Relaxed crystal structures

Na2BiTaO6 (P21/c), relaxed in r2SCAN+rVV10:
{"group": "P2_1/n", "cell": {"a": 5.483, "b": 5.604, "c": 7.851, "beta": 89.99}, "sites": [["Na", "4e", 0.9906, 0.0434, 0.2506], ["Ta", "2c", 0, 0.5, 0], ["Bi", "2b", 0.5, 0, 0], ["O", "4e", 0.0939, 0.4723, 0.2428], ["O", "4e", 0.7057, 0.3058, 0.0467], ["O", "4e", 0.1915, 0.2091, 0.95]]}

Li2BiTaO6 (R3), relaxed in r2SCAN+rVV10:
{"group": "R3", "cell": {"a": 5.194, "c": 13.976}, "sites": [["Li", "3a", 0, 0, 0.283], ["Li", "3a", 0, 0, 0.786], ["Ta", "3a", 0, 0, -0.0011], ["Bi", "3a", 0, 0, 0.4993], ["O", "9b", 0.0303, 0.3377, 0.0684], ["O", "9b", 0.638, 0.9619, 0.5723]]}

Li2BiTaO6 (P2/c), relaxed in r2SCAN+rVV10:
{"group": "P2/c", "cell": {"a": 4.956, "b": 8.793, "c": 5.264, "beta": 92.01}, "sites": [["Li", "2e", 0, 0.6773, 0.25], ["Li", "2f", 0.5, 0.7935, 0.25], ["Bi", "2e", 0, 0.1009, 0.25], ["Ta", "2f", 0.5, 0.4089, 0.25], ["O", "4g", 0.2503, 0.2633, 0.0861], ["O", "4g", 0.2219, 0.0826, 0.5872], ["O", "4g", 0.299, 0.4188, 0.5679]]}

Li2BiTaO6 (P2221), relaxed in r2SCAN+rVV10:
{"group": "P222_1", "cell": {"a": 8.89, "b": 5.273, "c": 4.96}, "sites": [["Bi", "2a", 0.8448, 0, 0], ["Ta", "2b", 0.6481, 0.5, 0], ["Li", "2a", 0.4347, 0, 0], ["Li", "2b", 0.0706, 0.5, 0], ["O", "2c", 0, 0.8138, 0.25], ["O", "2d", 0.5, 0.3575, 0.25], ["O", "4e", 0.8199, 0.3331, 0.2135], ["O", "4e", 0.6644, 0.1843, 0.7895]]}

LiPbZnTaO6 (R3), relaxed in r2SCAN+rVV10:
{"group": "R3", "cell": {"a": 5.266, "c": 14.209}, "sites": [["Zn", "3a", 0, 0, 0.283], ["Li", "3a", 0, 0, 0.7887], ["Ta", "3a", 0, 0, 0.0035], ["Pb", "3a", 0, 0, 0.503], ["O", "9b", 0.0304, 0.3364, 0.0667], ["O", "9b", 0.6258, 0.9612, 0.5726]]}

Li2TaVO6 (R3), relaxed in r2SCAN+rVV10:
{"group": "R3", "cell": {"a": 5.021, "c": 13.496}, "sites": [["Li", "3a", 0, 0, 0.281], ["Li", "3a", 0, 0, 0.7709], ["Ta", "3a", 0, 0, -0.0065], ["V", "3a", 0, 0, 0.4949], ["O", "9b", 0.049, 0.3517, 0.0571], ["O", "9b", 0.6722, 0.9544, 0.5536]]}

Li2BiTaO6 (R3), relaxed in r2SCAN+rVV10:
{"group": "R3", "cell": {"a": 5.192, "c": 27.991}, "sites": [["Li", "3a", 0, 0, 0.142], ["Li", "3a", 0, 0, 0.3917], ["Li", "3a", 0, 0, 0.6448], ["Li", "3a", 0, 0, 0.8969], ["Ta", "3a", 0, 0, 0.0017], ["Ta", "3a", 0, 0, 0.7495], ["Bi", "3a", 0, 0, 0.2519], ["Bi", "3a", 0, 0, 0.5], ["O", "9b", 0.9513, 0.6568, 0.0368], ["O", "9b", 0.3616, 0.0356, 0.2883], ["O", "9b", 0.9764, 0.6391, 0.535], ["O", "9b", 0.3397, 0.0345, 0.7839]]}

Li2BiTaO6 (R-3), relaxed in r2SCAN+rVV10:
{"group": "R-3", "cell": {"a": 5.309, "c": 28.414}, "sites": [["Li", "6c", 0, 0, 0.0702], ["Li", "6c", 0, 0, 0.5691], ["Bi", "6c", 0, 0, 0.3236], ["Ta", "6c", 0, 0, 0.8248], ["O", "18f", 0.0316, 0.6638, 0.0414], ["O", "18f", 0.0133, 0.6299, 0.5385]]}

Li2BiTaO6 (Pc), relaxed in r2SCAN+rVV10:
{"group": "Pc", "cell": {"a": 7.614, "b": 5.192, "c": 5.538, "beta": 95.15}, "sites": [["Li", "2a", 0.715, 0.7529, 0.57], ["Li", "2a", 0.1859, 0.7491, 0.5645], ["Ta", "2a", -0.0128, 0.7473, 0.0025], ["Bi", "2a", 0.4861, 0.7493, -0.009], ["O", "2a", 0.0603, 0.9496, 0.2816], ["O", "2a", 0.9378, 0.4349, 0.1636], ["O", "2a", 0.7488, 0.8867, 0.9546], ["O", "2a", 0.587, 0.5635, 0.3018], ["O", "2a", 0.4264, 0.1025, 0.1376], ["O", "2a", 0.2306, 0.6107, 0.9622]]}

Li2BiTaO6 (Pc), relaxed in r2SCAN+rVV10:
{"group": "Pc", "cell": {"a": 15.209, "b": 5.195, "c": 5.536, "beta": 94.97}, "sites": [["Li", "2a", 0.857, 0.7518, 0.57], ["Li", "2a", 0.6175, 0.7455, 0.5764], ["Li", "2a", 0.3572, 0.7488, 0.5723], ["Li", "2a", 0.0967, 0.7502, 0.5652], ["Ta", "2a", 0.9979, 0.7466, 0.005], ["Ta", "2a", 0.7531, 0.752, 0.0073], ["Bi", "2a", 0.5021, 0.7522, 0.996], ["Bi", "2a", 0.2471, 0.7499, 0.9913], ["O", "2a", 0.0344, 0.9502, 0.2834], ["O", "2a", 0.9723, 0.4333, 0.1664], ["O", "2a", 0.8781, 0.8733, 0.9674], ["O", "2a", 0.7894, 0.5535, 0.2883], ["O", "2a", 0.7305, 0.0662, 0.1676], ["O", "2a", 0.6341, 0.6161, 0.9598], ["O", "2a", 0.5536, 0.9371, 0.3058], ["O", "2a", 0.4762, 0.3971, 0.1405], ["O", "2a", 0.3752, 0.906, 0.9417], ["O", "2a", 0.3004, 0.557, 0.2955], ["O", "2a", 0.2166, 0.1034, 0.1361], ["O", "2a", 0.12, 0.6082, 0.9638]]}

Li4BiTa2SbO12 (Pc), relaxed in r2SCAN+rVV10:
{"group": "Pc", "cell": {"a": 15.059, "b": 5.153, "c": 5.477, "beta": 94.86}, "sites": [["Li", "2a", 0.855, 0.7529, 0.57], ["Li", "2a", 0.6118, 0.7472, 0.5775], ["Li", "2a", 0.3442, 0.7464, 0.5649], ["Li", "2a", 0.0999, 0.7484, 0.5636], ["Ta", "2a", 0.9963, 0.7478, 0.0027], ["Ta", "2a", 0.7485, 0.7514, 0.0055], ["Bi", "2a", 0.4943, 0.7501, 0.9973], ["Sb", "2a", 0.243, 0.7499, 0.9896], ["O", "2a", 0.0323, 0.9448, 0.2895], ["O", "2a", 0.9711, 0.4291, 0.1633], ["O", "2a", 0.8747, 0.8734, 0.9682], ["O", "2a", 0.7857, 0.556, 0.2922], ["O", "2a", 0.7251, 0.0693, 0.1658], ["O", "2a", 0.6277, 0.6143, 0.9603], ["O", "2a", 0.5461, 0.9357, 0.3088], ["O", "2a", 0.4657, 0.3929, 0.1393], ["O", "2a", 0.365, 0.8965, 0.9647], ["O", "2a", 0.2854, 0.5491, 0.286], ["O", "2a", 0.2144, 0.0748, 0.1611], ["O", "2a", 0.1217, 0.6178, 0.9653]]}
